Relaxed surfaces of MoSeS (P-3m1)

Miller indices refer to the conventional cell with roughly a = 3.3 Å, c = 13.6 Å. A slab's termination, or an adsorbate's site, needn't be the most stable one. Unless it was free, the lattice is the bulk crystal's, which may come from another functional.

A (0001) slab (2 Mo, 2 S and 2 Se atoms), relaxed in r2SCAN+rVV10:
6
Lattice="3.2394 0 0 -1.6197 2.8054 0 0 0 24.0565" pbc="T T F"
Se 1.62 0.935 7.266
Mo 0 0 8.956
S 1.62 0.935 10.478
S 0 1.87 13.579
Mo 0 0 15.1
Se 0 1.87 16.79

A (0001) slab (2 Mo, 2 S and 2 Se atoms), relaxed in r2SCAN+rVV10:
6
Lattice="3.2394 0 0 -1.6197 2.8054 0 0 0 24.3827" pbc="T T F"
S 0 1.87 7.269
Mo 0 0 8.792
Se 0 1.87 10.482
Se 1.62 0.935 13.901
Mo 0 0 15.591
S 1.62 0.935 17.114

A (0001) slab (4 Mo, 4 S and 4 Se atoms), relaxed in r2SCAN+rVV10 with the first 6 atoms held:
12
Lattice="3.2394 0 0 -1.6197 2.8054 0 0 0 36.8536" pbc="T T F"
S 0 1.87 13.525
Mo 0 0 15.057
Se 0 1.87 16.766
Se 1.62 0.935 20.087
Mo 0 0 21.796
S 1.62 0.935 23.328
Se 1.62 0.935 7.266
Mo 0 0 8.956
S 1.62 0.935 10.478
S 0 1.87 26.376
Mo 0 0 27.897
Se 0 1.87 29.588

A (0001) slab (4 Mo, 4 S and 4 Se atoms), relaxed in r2SCAN+rVV10 with the first 6 atoms held:
12
Lattice="3.2394 0 0 -1.6197 2.8054 0 0 0 37.1798" pbc="T T F"
Se 1.62 0.935 13.852
Mo 0 0 15.561
S 1.62 0.935 17.093
S 0 1.87 20.087
Mo 0 0 21.619
Se 0 1.87 23.328
S 0 1.87 7.269
Mo 0 0 8.792
Se 0 1.87 10.482
Se 1.62 0.935 26.698
Mo 0 0 28.388
S 1.62 0.935 29.911
